Relaxed structures from a DFT study of the reaction CH3(g) + H* → CH4(g) (abstraction by a radical) at a surface Si atom on H-covered 4H-SiC(0001)

They can include metastable forms and reference structures, such as a clean host or a free molecule. Learned potentials proposed many of the starting structures, and made any amorphous part.

A slab (C48H24Si48), relaxed in r2SCAN+rVV10 with the first 36 atoms held:
120
Lattice="10.6518 0 0 -5.3259 9.2247 0 0 0 27.5" pbc="T T F"
H 1.775 0 6
H 7.101 0 6
H -0.888 1.538 6
H 4.438 1.538 6
H 1.775 3.075 6
H 7.101 3.075 6
H -0.888 4.612 6
H 4.438 4.612 6
H -3.551 6.15 6
H 1.775 6.15 6
H -0.888 7.687 6
H 4.438 7.687 6
C 1.775 0 7.08
C 7.101 0 7.08
C -0.888 1.538 7.08
C 4.438 1.538 7.08
C 1.775 3.075 7.08
C 7.101 3.075 7.08
C -0.888 4.612 7.08
C 4.438 4.612 7.08
C -3.551 6.15 7.08
C 1.775 6.15 7.08
C -0.888 7.687 7.08
C 4.438 7.687 7.08
Si 3.551 0 7.707
Si 8.877 0 7.707
Si 0.888 1.538 7.707
Si 6.213 1.538 7.707
Si -1.775 3.075 7.707
Si 3.551 3.075 7.707
Si 0.888 4.612 7.707
Si 6.213 4.612 7.707
Si -1.775 6.15 7.707
Si 3.551 6.15 7.707
Si -4.438 7.687 7.707
Si 0.888 7.687 7.707
C 3.551 0 9.589
C 8.876 0 9.589
C 0.888 1.538 9.589
C 6.213 1.537 9.589
C -1.775 3.075 9.589
C 3.551 3.075 9.589
C 0.888 4.613 9.589
C 6.213 4.612 9.589
C -1.775 6.15 9.589
C 3.551 6.15 9.589
C -4.438 7.687 9.589
C 0.888 7.687 9.589
Si 0 0 10.223
Si 5.326 0 10.223
Si 2.663 1.537 10.223
Si 7.989 1.538 10.223
Si 0 3.075 10.223
Si 5.326 3.075 10.223
Si -2.663 4.612 10.223
Si 2.663 4.612 10.223
Si 0 6.15 10.223
Si 5.326 6.15 10.223
Si -2.663 7.687 10.223
Si 2.663 7.687 10.223
C 0 0 12.113
C 5.326 0 12.113
C 2.663 1.537 12.112
C 7.989 1.538 12.112
C 0 3.075 12.113
C 5.326 3.075 12.113
C -2.663 4.613 12.113
C 2.663 4.612 12.112
C 5.326 6.15 12.113
C 0 6.15 12.113
C -2.663 7.687 12.113
C 2.663 7.687 12.113
Si 3.55 0 12.74
Si 8.876 0 12.74
Si 0.888 1.538 12.74
Si 6.213 1.538 12.74
Si -1.775 3.075 12.74
Si 3.551 3.075 12.74
Si 0.888 4.613 12.74
Si 6.213 4.613 12.74
Si -1.775 6.15 12.74
Si 3.55 6.15 12.74
Si -4.438 7.687 12.74
Si 0.888 7.687 12.74
C 3.55 0 14.625
C 8.876 0 14.625
C 0.888 1.538 14.625
C 6.213 1.538 14.625
C -1.775 3.075 14.625
C 3.551 3.075 14.625
C 0.888 4.613 14.625
C 6.214 4.612 14.625
C -1.775 6.15 14.625
C 3.551 6.15 14.625
C -4.438 7.688 14.625
C 0.887 7.688 14.625
Si 1.775 0 15.243
Si 7.101 0 15.244
Si -0.888 1.538 15.243
Si 4.438 1.538 15.243
Si 1.775 3.075 15.243
Si 7.101 3.075 15.244
Si -0.888 4.612 15.244
Si 4.438 4.613 15.243
Si -3.551 6.15 15.243
Si 1.775 6.15 15.243
Si -0.888 7.688 15.244
Si 4.438 7.688 15.243
H 1.775 0 16.735
H 7.102 0 16.735
H -0.888 1.538 16.735
H 4.438 1.538 16.735
H 1.775 3.075 16.734
H 7.102 3.075 16.735
H -0.888 4.612 16.735
H 4.438 4.613 16.735
H -3.551 6.15 16.735
H 1.776 6.15 16.735
H -0.888 7.688 16.735
H 4.438 7.687 16.735

A slab (C48H23Si48, net moment 1 μB), relaxed in r2SCAN+rVV10 with the first 36 atoms held:
119
Lattice="10.6518 0 0 -5.3259 9.2247 0 0 0 27.5" pbc="T T F"
H 1.775 0 6
H 7.101 0 6
H -0.888 1.538 6
H 4.438 1.538 6
H 1.775 3.075 6
H 7.101 3.075 6
H -0.888 4.612 6
H 4.438 4.612 6
H -3.551 6.15 6
H 1.775 6.15 6
H -0.888 7.687 6
H 4.438 7.687 6
C 1.775 0 7.08
C 7.101 0 7.08
C -0.888 1.538 7.08
C 4.438 1.538 7.08
C 1.775 3.075 7.08
C 7.101 3.075 7.08
C -0.888 4.612 7.08
C 4.438 4.612 7.08
C -3.551 6.15 7.08
C 1.775 6.15 7.08
C -0.888 7.687 7.08
C 4.438 7.687 7.08
Si 3.551 0 7.707
Si 8.877 0 7.707
Si 0.888 1.538 7.707
Si 6.213 1.538 7.707
Si -1.775 3.075 7.707
Si 3.551 3.075 7.707
Si 0.888 4.612 7.707
Si 6.213 4.612 7.707
Si -1.775 6.15 7.707
Si 3.551 6.15 7.707
Si -4.438 7.687 7.707
Si 0.888 7.687 7.707
C 3.551 0 9.589
C 8.876 0 9.588
C 0.888 1.537 9.589
C 6.214 1.537 9.588
C -1.775 3.075 9.589
C 3.551 3.075 9.589
C 0.888 4.612 9.589
C 6.214 4.613 9.588
C -1.776 6.15 9.588
C 3.551 6.15 9.589
C -4.438 7.687 9.589
C 0.888 7.688 9.588
Si 0 -0.001 10.222
Si 5.326 0 10.223
Si 2.663 1.537 10.223
Si 7.989 1.537 10.223
Si 0 3.075 10.223
Si 5.327 3.075 10.222
Si -2.663 4.612 10.223
Si 2.663 4.612 10.223
Si 5.326 6.15 10.223
Si 0 6.15 10.222
Si -2.663 7.687 10.223
Si 2.663 7.687 10.223
C 5.326 0 12.113
C 2.663 1.537 12.114
C 7.989 1.537 12.113
C 0 3.075 12.114
C 5.327 3.075 12.111
C -2.663 4.612 12.113
C 2.663 4.612 12.114
C 5.326 6.15 12.113
C -0.001 6.151 12.111
C -2.663 7.688 12.113
C 2.663 7.687 12.113
C 5.325 9.223 12.111
Si 3.551 0 12.742
Si 8.876 0 12.74
Si 0.887 1.537 12.738
Si 6.214 1.538 12.74
Si -1.776 3.075 12.742
Si 3.551 3.075 12.738
Si 0.887 4.613 12.738
Si 6.214 4.612 12.74
Si -1.775 6.15 12.74
Si 3.551 6.15 12.742
Si -4.438 7.687 12.74
Si 0.887 7.687 12.74
C 3.55 0 14.627
C 8.876 0 14.625
C 0.883 1.53 14.626
C 6.214 1.537 14.625
C -1.775 3.075 14.627
C 3.559 3.075 14.626
C 0.883 4.62 14.626
C 6.214 4.612 14.625
C 3.55 6.149 14.627
C -1.776 6.15 14.625
C -4.438 7.687 14.625
C 0.888 7.688 14.625
Si 7.101 0 15.243
Si 4.441 1.536 15.248
Si 9.761 1.536 15.247
Si 1.775 3.075 15.219
Si 7.101 3.075 15.244
Si -0.891 4.613 15.248
Si 4.441 4.614 15.248
Si -3.551 6.15 15.243
Si 1.776 6.153 15.248
Si -0.887 7.687 15.244
Si 4.438 7.688 15.244
Si -3.55 9.222 15.248
H 7.101 0 16.734
H 4.442 1.536 16.738
H 9.761 1.535 16.738
H 7.1 3.075 16.735
H -0.891 4.615 16.738
H 4.442 4.614 16.738
H -3.551 6.15 16.734
H 1.775 6.154 16.738
H -0.887 7.686 16.735
H 4.439 7.689 16.735
H -3.552 9.221 16.738
